Relaxed structures from a DFT study of Ar on Cu's site at the 1/2⟨110⟩ edge dislocation in Cu (Fm-3m)

They can include metastable forms and reference structures, such as a clean host or a free molecule. Learned potentials proposed many of the starting structures, and made any amorphous part.

The defect in the dipole's cell (ArCu743), relaxed in PBEsol with the first 500 atoms held:
744
Lattice="39.2928 0 0 0.0652 24.6673 2.1821 0 0 8.7284" pbc="T T T"
Cu 5.089 1.185 0.643
Cu 7.713 1.241 0.63
Cu 12.999 1.242 0.629
Cu 15.63 1.194 0.639
Cu 10.354 1.254 0.627
Cu 18.799 7.198 0.646
Cu 26.096 0.787 0.714
Cu 28.706 0.751 0.716
Cu 31.32 0.75 0.717
Cu 33.928 0.782 0.716
Cu 23.487 0.863 0.704
Cu 36.534 0.855 0.705
Cu 20.872 0.974 0.684
Cu 39.145 0.963 0.687
Cu 2.47 1.083 0.664
Cu 18.251 1.096 0.66
Cu 4.413 7.314 0.707
Cu 16.393 7.328 0.745
Cu 6.801 7.376 0.841
Cu 14.007 7.36 0.882
Cu 9.194 7.347 0.952
Cu 11.606 7.337 0.968
Cu 11.69 3.262 1.247
Cu 1.09 3.043 1.344
Cu 19.637 3.057 1.338
Cu 3.714 3.163 1.313
Cu 6.355 3.248 1.277
Cu 14.358 3.248 1.267
Cu 17.007 3.177 1.303
Cu 9.016 3.266 1.251
Cu 35.009 8.998 1.342
Cu 27.433 2.8 1.384
Cu 30.016 2.782 1.385
Cu 32.599 2.797 1.386
Cu 35.184 2.846 1.381
Cu 22.25 2.94 1.364
Cu 24.846 2.852 1.379
Cu 37.776 2.931 1.367
Cu 37.483 9.075 1.36
Cu 0.648 9.191 1.385
Cu 3.089 9.328 1.43
Cu 37.361 15.303 1.44
Cu 5.526 9.432 1.498
Cu 15.269 9.433 1.52
Cu 0.508 15.44 1.487
Cu 2.964 15.559 1.514
Cu 5.437 15.64 1.531
Cu 7.921 15.679 1.546
Cu 12.893 15.679 1.548
Cu 10.399 9.442 1.607
Cu 12.832 9.444 1.587
Cu 7.966 9.455 1.571
Cu 10.407 15.689 1.554
Cu 10.356 5.27 1.825
Cu 13.034 5.269 1.841
Cu 4.961 5.233 1.935
Cu 15.742 5.24 1.909
Cu 7.671 5.276 1.856
Cu 21.044 5.02 2.031
Cu 38.989 5.01 2.039
Cu 2.3 5.124 2.001
Cu 18.425 5.138 1.986
Cu 28.745 4.833 2.072
Cu 31.298 4.831 2.073
Cu 23.625 4.925 2.056
Cu 26.189 4.862 2.068
Cu 33.853 4.858 2.071
Cu 36.414 4.918 2.061
Cu 36.209 11.102 2.103
Cu 38.665 11.208 2.132
Cu 1.818 11.341 2.164
Cu 4.266 11.46 2.203
Cu 6.72 11.522 2.248
Cu 36.041 17.319 2.158
Cu 38.456 17.451 2.243
Cu 32.718 23.4 2.246
Cu 35.344 23.451 2.234
Cu 37.963 23.549 2.213
Cu 1.288 23.669 2.191
Cu 19.561 23.681 2.189
Cu 3.9 23.779 2.171
Cu 16.947 23.789 2.17
Cu 6.506 23.856 2.16
Cu 9.114 23.892 2.158
Cu 11.727 23.894 2.159
Cu 14.338 23.862 2.16
Cu 9.175 11.532 2.286
Cu 11.625 11.528 2.291
Cu 14.078 11.518 2.26
Cu 1.626 17.575 2.27
Cu 4.123 17.67 2.273
Cu 6.636 17.729 2.274
Cu 14.188 17.732 2.275
Cu 9.154 17.755 2.276
Cu 11.671 17.755 2.277
Cu 3.779 1.138 2.835
Cu 6.399 1.22 2.817
Cu 14.316 1.224 2.814
Cu 16.941 1.15 2.831
Cu 9.031 1.251 2.81
Cu 11.678 1.251 2.809
Cu 32.547 6.896 2.782
Cu 35.064 6.934 2.784
Cu 37.572 7.008 2.784
Cu 0.765 7.115 2.794
Cu 3.209 7.248 2.841
Cu 30.013 0.746 2.898
Cu 24.791 0.82 2.893
Cu 27.4 0.765 2.898
Cu 32.625 0.761 2.899
Cu 35.231 0.814 2.894
Cu 22.18 0.915 2.877
Cu 37.838 0.906 2.879
Cu 1.16 1.023 2.858
Cu 19.562 1.036 2.854
Cu 17.591 7.269 2.869
Cu 37.408 13.226 2.871
Cu 0.561 13.357 2.907
Cu 3.01 13.484 2.937
Cu 5.608 7.36 2.953
Cu 15.2 7.36 2.996
Cu 5.47 13.57 2.965
Cu 7.936 13.607 2.993
Cu 10.403 13.612 3.007
Cu 12.869 13.604 2.997
Cu 0.148 19.567 3.039
Cu 2.738 19.674 3.008
Cu 5.306 19.753 2.991
Cu 7.864 19.8 2.985
Cu 10.417 19.815 2.985
Cu 12.971 19.803 2.987
Cu 15.529 19.76 2.993
Cu 12.81 7.347 3.118
Cu 7.995 7.365 3.088
Cu 36.807 19.45 3.092
Cu 10.399 7.336 3.155
Cu 7.683 3.263 3.444
Cu 10.353 3.264 3.428
Cu 13.026 3.259 3.437
Cu 20.946 2.996 3.534
Cu 39.077 2.984 3.539
Cu 2.4 3.104 3.512
Cu 18.324 3.12 3.504
Cu 5.032 3.214 3.477
Cu 15.685 3.222 3.467
Cu 33.767 8.975 3.517
Cu 36.248 9.031 3.533
Cu 26.14 2.821 3.565
Cu 28.725 2.787 3.567
Cu 31.308 2.786 3.568
Cu 33.891 2.817 3.567
Cu 23.549 2.892 3.555
Cu 36.479 2.884 3.558
Cu 38.715 9.129 3.553
Cu 1.87 9.259 3.587
Cu 4.307 9.389 3.643
Cu 36.143 15.245 3.589
Cu 38.58 15.371 3.648
Cu 14.05 9.445 3.74
Cu 16.489 9.4 3.664
Cu 6.747 9.452 3.719
Cu 1.733 15.503 3.684
Cu 4.199 15.605 3.705
Cu 6.678 15.664 3.721
Cu 9.164 15.687 3.733
Cu 11.65 15.686 3.735
Cu 14.135 15.665 3.723
Cu 38.032 21.527 3.731
Cu 1.356 21.648 3.703
Cu 3.956 21.751 3.683
Cu 6.545 21.821 3.673
Cu 14.296 21.827 3.674
Cu 16.885 21.76 3.683
Cu 9.128 21.856 3.671
Cu 11.711 21.858 3.672
Cu 9.183 9.448 3.778
Cu 11.615 9.441 3.786
Cu 35.399 21.422 3.766
Cu 9.018 5.274 4.016
Cu 11.693 5.269 4.009
Cu 17.093 5.196 4.133
Cu 6.315 5.265 4.074
Cu 14.385 5.262 4.051
Cu 24.909 4.889 4.246
Cu 35.132 4.884 4.25
Cu 22.338 4.968 4.228
Cu 37.699 4.961 4.234
Cu 0.993 5.065 4.204
Cu 19.741 5.077 4.194
Cu 3.622 5.183 4.154
Cu 27.468 4.844 4.253
Cu 30.021 4.828 4.255
Cu 32.575 4.841 4.255
Cu 34.978 11.068 4.271
Cu 37.438 11.149 4.3
Cu 0.595 11.273 4.329
Cu 5.203 23.822 4.347
Cu 15.642 23.831 4.346
Cu 7.809 23.879 4.34
Cu 10.42 23.897 4.341
Cu 13.033 23.882 4.341
Cu 3.041 11.406 4.365
Cu 5.492 11.499 4.407
Cu 15.305 11.501 4.418
Cu 37.243 17.382 4.391
Cu 0.389 17.517 4.444
Cu 31.399 23.391 4.43
Cu 34.033 23.419 4.424
Cu 36.653 23.495 4.406
Cu 39.272 23.609 4.384
Cu 2.595 23.727 4.363
Cu 18.253 23.739 4.361
Cu 7.948 11.531 4.452
Cu 10.4 11.53 4.475
Cu 12.851 11.526 4.461
Cu 2.872 17.626 4.455
Cu 5.379 17.704 4.455
Cu 7.895 17.745 4.457
Cu 12.93 17.747 4.459
Cu 10.413 17.758 4.459
Cu 20.872 0.974 5.048
Cu 2.47 1.083 5.029
Cu 18.251 1.096 5.024
Cu 5.089 1.185 5.007
Cu 7.713 1.241 4.994
Cu 12.999 1.242 4.993
Cu 15.63 1.194 5.003
Cu 10.354 1.254 4.991
Cu 31.288 6.888 4.963
Cu 33.806 6.911 4.966
Cu 36.32 6.966 4.966
Cu 38.819 7.058 4.969
Cu 1.993 7.179 4.992
Cu 18.799 7.198 5.011
Cu 36.183 13.174 5.033
Cu 26.096 0.787 5.079
Cu 28.706 0.751 5.08
Cu 31.32 0.75 5.081
Cu 33.928 0.782 5.08
Cu 23.487 0.863 5.068
Cu 36.534 0.855 5.07
Cu 39.145 0.963 5.051
Cu 4.413 7.314 5.071
Cu 16.393 7.328 5.109
Cu 38.631 13.289 5.072
Cu 1.784 13.423 5.105
Cu 4.239 13.533 5.133
Cu 6.801 7.376 5.206
Cu 14.007 7.36 5.246
Cu 6.703 13.594 5.162
Cu 9.17 13.612 5.185
Cu 11.636 13.61 5.187
Cu 14.101 13.593 5.167
Cu 38.132 19.508 5.243
Cu 1.447 19.623 5.204
Cu 4.023 19.717 5.18
Cu 6.586 19.781 5.169
Cu 9.141 19.811 5.166
Cu 11.694 19.812 5.167
Cu 14.249 19.785 5.171
Cu 9.194 7.347 5.316
Cu 11.606 7.337 5.332
Cu 35.464 19.403 5.313
Cu 6.355 3.248 5.641
Cu 14.358 3.248 5.632
Cu 9.016 3.266 5.615
Cu 11.69 3.262 5.612
Cu 27.433 2.8 5.749
Cu 35.184 2.846 5.746
Cu 22.25 2.94 5.728
Cu 24.846 2.852 5.743
Cu 37.776 2.931 5.731
Cu 1.09 3.043 5.708
Cu 19.637 3.057 5.702
Cu 3.714 3.163 5.677
Cu 17.007 3.177 5.668
Cu 35.009 8.998 5.707
Cu 37.483 9.075 5.724
Cu 30.016 2.782 5.75
Cu 32.599 2.797 5.75
Cu 0.648 9.191 5.75
Cu 3.089 9.328 5.794
Cu 37.361 15.303 5.804
Cu 5.526 9.432 5.862
Cu 15.269 9.433 5.884
Cu 7.966 9.455 5.936
Cu 0.508 15.44 5.851
Cu 2.964 15.559 5.878
Cu 5.437 15.64 5.896
Cu 7.921 15.679 5.91
Cu 10.407 15.689 5.918
Cu 12.893 15.679 5.912
Cu 36.717 21.469 5.93
Cu 39.343 21.589 5.898
Cu 2.658 21.703 5.874
Cu 5.251 21.791 5.859
Cu 7.837 21.843 5.854
Cu 13.003 21.847 5.855
Cu 15.589 21.798 5.86
Cu 10.42 21.861 5.854
Cu 10.399 9.442 5.971
Cu 12.832 9.444 5.951
Cu 34.075 21.391 5.966
Cu 7.671 5.276 6.22
Cu 10.356 5.27 6.189
Cu 13.034 5.268 6.205
Cu 18.425 5.138 6.35
Cu 4.961 5.233 6.299
Cu 15.742 5.24 6.273
Cu 28.745 4.833 6.436
Cu 31.298 4.831 6.437
Cu 23.625 4.925 6.421
Cu 26.189 4.862 6.432
Cu 33.853 4.858 6.435
Cu 36.414 4.918 6.425
Cu 21.044 5.02 6.395
Cu 38.989 5.01 6.403
Cu 2.3 5.124 6.365
Cu 36.209 11.102 6.468
Cu 38.665 11.208 6.496
Cu 1.818 11.341 6.528
Cu 36.041 17.319 6.522
Cu 3.9 23.779 6.536
Cu 16.947 23.789 6.534
Cu 6.506 23.856 6.524
Cu 9.114 23.892 6.523
Cu 11.727 23.894 6.523
Cu 14.338 23.862 6.525
Cu 4.266 11.46 6.567
Cu 6.72 11.522 6.612
Cu 9.175 11.532 6.65
Cu 14.078 11.518 6.624
Cu 38.456 17.451 6.607
Cu 1.626 17.575 6.634
Cu 4.123 17.67 6.637
Cu 6.636 17.729 6.638
Cu 14.188 17.732 6.639
Cu 9.154 17.755 6.641
Cu 11.671 17.755 6.642
Cu 32.718 23.4 6.61
Cu 35.344 23.451 6.598
Cu 37.963 23.549 6.577
Cu 1.288 23.669 6.555
Cu 19.561 23.681 6.553
Cu 11.625 11.528 6.655
Cu 32.547 6.896 7.146
Cu 35.064 6.934 7.148
Cu 37.572 7.008 7.148
Cu 22.18 0.915 7.241
Cu 37.838 0.906 7.243
Cu 1.16 1.023 7.222
Cu 19.562 1.036 7.218
Cu 3.779 1.138 7.199
Cu 6.399 1.22 7.181
Cu 14.316 1.224 7.178
Cu 16.941 1.15 7.195
Cu 9.031 1.251 7.173
Cu 11.678 1.251 7.173
Cu 0.765 7.115 7.157
Cu 3.209 7.248 7.204
Cu 17.591 7.269 7.233
Cu 37.408 13.226 7.235
Cu 30.013 0.746 7.262
Cu 24.791 0.82 7.256
Cu 27.4 0.765 7.262
Cu 32.625 0.761 7.263
Cu 35.231 0.814 7.258
Cu 5.608 7.36 7.316
Cu 0.561 13.357 7.271
Cu 3.01 13.484 7.302
Cu 5.47 13.57 7.33
Cu 7.864 19.8 7.349
Cu 10.417 19.815 7.349
Cu 15.2 7.36 7.36
Cu 7.936 13.607 7.357
Cu 10.403 13.612 7.371
Cu 12.869 13.604 7.362
Cu 0.148 19.567 7.403
Cu 2.738 19.674 7.372
Cu 5.306 19.753 7.355
Cu 12.971 19.803 7.351
Cu 15.529 19.76 7.357
Cu 10.399 7.336 7.519
Cu 12.809 7.347 7.482
Cu 7.995 7.365 7.452
Cu 36.807 19.45 7.456
Cu 5.032 3.214 7.841
Cu 15.685 3.222 7.83
Cu 7.683 3.263 7.808
Cu 10.353 3.264 7.792
Cu 13.026 3.259 7.801
Cu 26.14 2.821 7.929
Cu 28.725 2.787 7.931
Cu 31.308 2.786 7.932
Cu 33.891 2.817 7.931
Cu 23.549 2.892 7.919
Cu 36.479 2.884 7.921
Cu 20.946 2.996 7.898
Cu 39.077 2.984 7.902
Cu 2.4 3.104 7.875
Cu 18.324 3.12 7.868
Cu 33.767 8.975 7.881
Cu 36.248 9.031 7.896
Cu 38.715 9.129 7.917
Cu 1.87 9.259 7.951
Cu 4.307 9.389 8.007
Cu 16.489 9.4 8.028
Cu 36.143 15.245 7.954
Cu 38.58 15.371 8.013
Cu 1.733 15.503 8.049
Cu 3.956 21.751 8.048
Cu 6.545 21.821 8.037
Cu 14.296 21.827 8.038
Cu 16.885 21.76 8.048
Cu 9.128 21.856 8.036
Cu 11.711 21.858 8.036
Cu 9.183 9.448 8.142
Cu 14.05 9.445 8.104
Cu 6.747 9.452 8.083
Cu 4.199 15.605 8.07
Cu 6.678 15.664 8.086
Cu 9.164 15.687 8.098
Cu 11.65 15.686 8.099
Cu 14.135 15.665 8.088
Cu 35.399 21.422 8.13
Cu 38.032 21.527 8.095
Cu 1.356 21.648 8.067
Cu 11.615 9.441 8.15
Cu 6.315 5.265 8.438
Cu 9.018 5.274 8.38
Cu 11.693 5.269 8.373
Cu 14.385 5.262 8.414
Cu 3.622 5.183 8.518
Cu 17.093 5.196 8.497
Cu 27.468 4.844 8.616
Cu 30.021 4.828 8.618
Cu 32.575 4.841 8.619
Cu 24.909 4.889 8.609
Cu 35.132 4.884 8.613
Cu 22.338 4.968 8.592
Cu 37.699 4.961 8.597
Cu 0.993 5.065 8.568
Cu 19.741 5.077 8.558
Cu 34.978 11.068 8.635
Cu 37.438 11.149 8.663
Cu 0.595 11.273 8.693
Cu 3.041 11.406 8.729
Cu 39.272 23.609 8.749
Cu 2.595 23.727 8.727
Cu 18.253 23.739 8.725
Cu 5.203 23.822 8.711
Cu 15.642 23.831 8.711
Cu 7.809 23.879 8.705
Cu 10.42 23.897 8.706
Cu 13.033 23.882 8.706
Cu 5.492 11.499 8.771
Cu 7.948 11.531 8.816
Cu 10.4 11.53 8.839
Cu 12.851 11.526 8.825
Cu 15.305 11.501 8.782
Cu 37.243 17.382 8.756
Cu 0.389 17.517 8.809
Cu 2.872 17.626 8.82
Cu 5.379 17.704 8.82
Cu 7.895 17.745 8.822
Cu 12.93 17.747 8.823
Cu 10.413 17.758 8.824
Cu 31.399 23.391 8.795
Cu 34.033 23.419 8.789
Cu 36.653 23.495 8.771
Cu 31.288 6.888 9.327
Cu 33.806 6.911 9.329
Cu 36.32 6.966 9.33
Cu 38.819 7.058 9.332
Cu 1.993 7.179 9.356
Cu 36.183 13.174 9.398
Cu 38.631 13.289 9.437
Cu 1.784 13.423 9.47
Cu 4.239 13.533 9.498
Cu 6.703 13.594 9.527
Cu 9.17 13.612 9.549
Cu 14.101 13.593 9.532
Cu 4.023 19.717 9.545
Cu 6.586 19.781 9.534
Cu 9.141 19.811 9.531
Cu 11.694 19.812 9.532
Cu 14.249 19.785 9.536
Cu 11.636 13.61 9.552
Cu 38.132 19.508 9.608
Cu 1.447 19.623 9.568
Cu 35.464 19.403 9.677
Cu 2.658 21.703 10.239
Cu 5.251 21.791 10.224
Cu 7.837 21.843 10.218
Cu 13.003 21.847 10.22
Cu 15.589 21.798 10.224
Cu 10.42 21.861 10.219
Cu 34.075 21.391 10.331
Cu 36.717 21.469 10.295
Cu 39.343 21.589 10.263
Cu 27.556 8.949 1.333
Cu 30.041 8.951 1.321
Cu 32.526 8.962 1.328
Cu 25.07 8.979 1.352
Cu 22.595 9.065 1.37
Cu 20.144 9.203 1.396
Cu 17.707 9.344 1.447
Ar 25.178 15.226 1.357
Cu 34.929 15.207 1.37
Cu 22.63 15.321 1.449
Cu 20.24 15.447 1.481
Cu 15.365 15.644 1.531
Cu 17.82 15.567 1.509
Cu 28.85 17.309 1.897
Cu 31.262 17.304 1.912
Cu 33.656 17.27 2.021
Cu 26.46 17.432 1.981
Cu 26.351 11.015 2.087
Cu 28.816 11.027 2.055
Cu 31.28 11.03 2.053
Cu 33.746 11.046 2.075
Cu 23.877 11.068 2.119
Cu 21.425 11.212 2.138
Cu 23.999 17.472 2.139
Cu 18.98 11.353 2.169
Cu 16.532 11.467 2.211
Cu 21.608 17.457 2.224
Cu 27.443 23.416 2.245
Cu 24.804 23.47 2.232
Cu 22.178 23.564 2.214
Cu 19.17 17.589 2.266
Cu 16.689 17.679 2.275
Cu 30.085 23.395 2.25
Cu 24.997 6.929 2.788
Cu 27.513 6.892 2.784
Cu 30.03 6.885 2.78
Cu 22.493 7.009 2.79
Cu 20.018 7.128 2.804
Cu 27.598 13.111 2.782
Cu 30.055 13.11 2.766
Cu 32.507 13.111 2.784
Cu 34.958 13.138 2.828
Cu 25.138 13.027 2.9
Cu 22.687 13.228 2.872
Cu 20.234 13.361 2.905
Cu 17.785 13.491 2.936
Cu 15.33 13.571 2.969
Cu 18.098 19.688 3.014
Cu 23.331 19.529 3.139
Cu 20.696 19.582 3.053
Cu 26.037 19.436 3.203
Cu 28.747 19.38 3.216
Cu 31.419 19.371 3.22
Cu 34.113 19.376 3.171
Cu 28.847 15.2 3.447
Cu 23.831 9.019 3.546
Cu 26.312 8.963 3.527
Cu 28.796 8.954 3.508
Cu 31.282 8.955 3.505
Cu 31.276 15.197 3.458
Cu 33.708 15.19 3.513
Cu 21.369 9.137 3.563
Cu 18.925 9.275 3.6
Cu 26.427 15.177 3.599
Cu 21.482 15.377 3.642
Cu 23.895 15.254 3.666
Cu 19.051 15.513 3.681
Cu 16.601 15.612 3.703
Cu 22.095 21.557 3.745
Cu 19.486 21.661 3.706
Cu 27.423 21.401 3.796
Cu 30.087 21.383 3.809
Cu 32.75 21.38 3.798
Cu 24.753 21.462 3.775
Cu 27.635 17.294 4.107
Cu 30.052 17.31 4.074
Cu 32.459 17.282 4.14
Cu 30.046 11.03 4.232
Cu 32.513 11.035 4.243
Cu 25.238 17.299 4.217
Cu 25.113 11.023 4.311
Cu 27.581 11.031 4.251
Cu 22.652 11.149 4.311
Cu 20.202 11.283 4.333
Cu 34.847 17.279 4.274
Cu 17.756 11.417 4.37
Cu 22.832 17.404 4.352
Cu 20.403 17.527 4.435
Cu 26.124 23.437 4.42
Cu 28.761 23.4 4.428
Cu 23.49 23.513 4.408
Cu 20.865 23.626 4.386
Cu 17.936 17.639 4.455
Cu 15.439 17.711 4.457
Cu 31.279 13.111 4.95
Cu 26.255 6.908 4.969
Cu 28.772 6.887 4.962
Cu 23.743 6.965 4.971
Cu 21.25 7.065 4.974
Cu 26.376 13.108 5.007
Cu 28.83 13.112 4.952
Cu 33.731 13.119 4.987
Cu 23.908 13.168 5.049
Cu 21.455 13.288 5.073
Cu 19.011 13.432 5.101
Cu 16.56 13.538 5.134
Cu 19.39 19.637 5.213
Cu 16.811 19.729 5.184
Cu 24.704 19.424 5.338
Cu 22.009 19.522 5.268
Cu 27.421 19.387 5.376
Cu 30.086 19.377 5.403
Cu 32.76 19.367 5.384
Cu 30.066 15.204 5.628
Cu 25.071 8.983 5.726
Cu 27.555 8.957 5.698
Cu 30.041 8.954 5.685
Cu 32.526 8.962 5.691
Cu 22.597 9.075 5.735
Cu 25.172 15.216 5.719
Cu 27.655 15.203 5.656
Cu 32.492 15.19 5.66
Cu 34.926 15.207 5.734
Cu 20.143 9.204 5.759
Cu 17.706 9.344 5.811
Cu 22.686 15.307 5.791
Cu 20.271 15.446 5.845
Cu 15.368 15.643 5.895
Cu 17.829 15.568 5.874
Cu 23.429 21.481 5.934
Cu 20.793 21.6 5.906
Cu 18.184 21.714 5.876
Cu 26.089 21.419 5.955
Cu 28.754 21.393 5.986
Cu 31.419 21.379 5.988
Cu 26.434 17.313 6.332
Cu 28.844 17.316 6.259
Cu 31.259 17.301 6.278
Cu 28.817 11.031 6.418
Cu 31.282 11.03 6.416
Cu 33.747 11.046 6.438
Cu 33.654 17.269 6.384
Cu 26.35 11.041 6.453
Cu 23.88 11.099 6.481
Cu 21.422 11.211 6.5
Cu 18.978 11.353 6.532
Cu 24.028 17.325 6.455
Cu 16.53 11.466 6.575
Cu 21.625 17.455 6.586
Cu 19.177 17.586 6.631
Cu 16.692 17.679 6.638
Cu 27.44 23.414 6.607
Cu 30.083 23.395 6.613
Cu 24.806 23.462 6.593
Cu 22.181 23.559 6.578
Cu 27.514 6.891 7.147
Cu 30.033 6.881 7.142
Cu 30.06 13.112 7.127
Cu 32.507 13.111 7.147
Cu 24.998 6.927 7.153
Cu 22.492 7.008 7.153
Cu 20.016 7.124 7.167
Cu 25.144 13.143 7.206
Cu 27.609 13.114 7.152
Cu 34.959 13.138 7.192
Cu 22.68 13.221 7.238
Cu 20.232 13.362 7.269
Cu 17.786 13.491 7.299
Cu 15.33 13.571 7.332
Cu 20.699 19.576 7.418
Cu 18.099 19.686 7.379
Cu 34.113 19.375 7.534
Cu 23.361 19.457 7.476
Cu 26.102 19.45 7.518
Cu 28.762 19.388 7.576
Cu 31.419 19.371 7.583
Cu 26.442 15.226 7.772
Cu 28.857 15.208 7.817
Cu 31.28 15.198 7.817
Cu 28.805 8.941 7.867
Cu 23.83 9.018 7.905
Cu 26.314 8.961 7.887
Cu 31.285 8.954 7.869
Cu 21.361 9.123 7.922
Cu 33.709 15.19 7.877
Cu 23.916 15.264 7.852
Cu 18.923 9.274 7.964
Cu 21.494 15.372 8.008
Cu 19.055 15.51 8.039
Cu 16.601 15.611 8.066
Cu 24.756 21.448 8.128
Cu 22.115 21.532 8.099
Cu 19.489 21.658 8.071
Cu 27.43 21.418 8.16
Cu 30.089 21.387 8.174
Cu 32.751 21.38 8.162
Cu 30.053 17.315 8.437
Cu 27.633 17.312 8.476
Cu 32.461 17.282 8.503
Cu 25.231 17.438 8.518
Cu 25.113 11.033 8.639
Cu 27.603 10.991 8.602
Cu 30.055 11.027 8.595
Cu 32.516 11.034 8.608
Cu 34.847 17.279 8.638
Cu 22.632 11.108 8.661
Cu 20.197 11.281 8.698
Cu 17.754 11.416 8.734
Cu 22.835 17.379 8.723
Cu 20.872 23.617 8.747
Cu 20.407 17.523 8.795
Cu 17.936 17.637 8.817
Cu 15.44 17.711 8.821
Cu 26.12 23.437 8.785
Cu 28.764 23.405 8.795
Cu 23.492 23.508 8.768
Cu 26.256 6.905 9.332
Cu 28.773 6.884 9.327
Cu 23.742 6.963 9.334
Cu 21.249 7.062 9.339
Cu 26.418 13.004 9.327
Cu 28.842 13.106 9.314
Cu 31.285 13.109 9.316
Cu 33.733 13.119 9.35
Cu 23.876 13.06 9.383
Cu 21.454 13.288 9.434
Cu 19.008 13.428 9.466
Cu 16.558 13.538 9.497
Cu 16.813 19.728 9.548
Cu 22.024 19.515 9.626
Cu 19.397 19.634 9.577
Cu 27.425 19.424 9.729
Cu 32.761 19.367 9.747
Cu 24.718 19.471 9.696
Cu 30.084 19.378 9.772
Cu 27.706 15.202 10.003
Cu 30.093 15.203 9.992
Cu 32.5 15.191 10.026
Cu 18.186 21.713 10.239
Cu 26.09 21.432 10.334
Cu 23.426 21.498 10.299
Cu 20.798 21.597 10.265
Cu 28.759 21.397 10.356
Cu 31.421 21.38 10.353
